Relaxed point defects in Hf6Ni16Ge7 (Fm-3m)

Each is one defect in a periodic cell, named by the atoms that it adds and removes. Nearby atoms may have rearranged, and its site needn't be the most stable one. Unless it was free, the lattice is the bulk crystal's, which may come from another functional.

One interstitial C atom (CGe14Hf12Ni32), relaxed in r2SCAN with the lattice free:
59
Lattice="-5.7539 0 5.7539 5.7539 0 5.7539 0 11.5127 0" pbc="T T T"
Ni 1.361 4.39 1.366
Ni 1.361 7.111 1.366
Ni 1.954 1.956 1.958
Ni 1.954 9.545 1.958
Hf -0.005 11.507 2.295
Ge -0.005 2.866 2.872
Ge 2.872 5.75 2.877
Ge -0.005 8.635 2.872
Ge 2.872 11.507 2.877
Hf -0.005 5.75 3.394
Ni 3.791 1.956 3.796
Ni -1.938 3.818 3.821
Ni 1.929 3.818 3.821
Ni -1.938 7.683 3.821
Ni 1.929 7.683 3.821
Ni 3.791 9.545 3.796
Ni -1.368 1.361 4.39
Ni 1.359 1.361 4.39
Ni 4.384 4.39 4.388
Ni 4.384 7.111 4.388
Ni -1.368 10.14 4.39
Ni 1.359 10.14 4.39
Hf 5.749 2.29 5.754
Ge -2.887 2.866 5.754
Ge 2.877 2.866 5.754
Hf -0.005 3.393 5.754
Hf -2.365 5.75 5.754
Hf 2.356 5.75 5.754
Ge 5.749 5.75 5.754
Hf -0.005 8.107 5.754
Ge -2.887 8.635 5.754
Ge 2.877 8.635 5.754
Hf 5.749 9.211 5.754
Hf -3.463 11.507 5.754
Ge -0.005 11.507 5.754
Hf 3.454 11.507 5.754
C 5.749 11.507 5.754
Ni -1.368 1.361 7.118
Ni 1.359 1.361 7.118
Ni 4.384 4.39 7.12
Ni 4.384 7.111 7.12
Ni -1.368 10.14 7.118
Ni 1.359 10.14 7.118
Ni 3.791 1.956 7.712
Ni -1.938 3.818 7.687
Ni 1.929 3.818 7.687
Ni -1.938 7.683 7.687
Ni 1.929 7.683 7.687
Ni 3.791 9.545 7.712
Hf -0.005 5.75 8.114
Ge -0.005 2.866 8.636
Ge 2.872 5.75 8.631
Ge -0.005 8.635 8.636
Ge 2.872 11.507 8.631
Hf -0.005 11.507 9.213
Ni 1.954 1.956 9.55
Ni 1.954 9.545 9.55
Ni 1.361 4.39 10.142
Ni 1.361 7.111 10.142
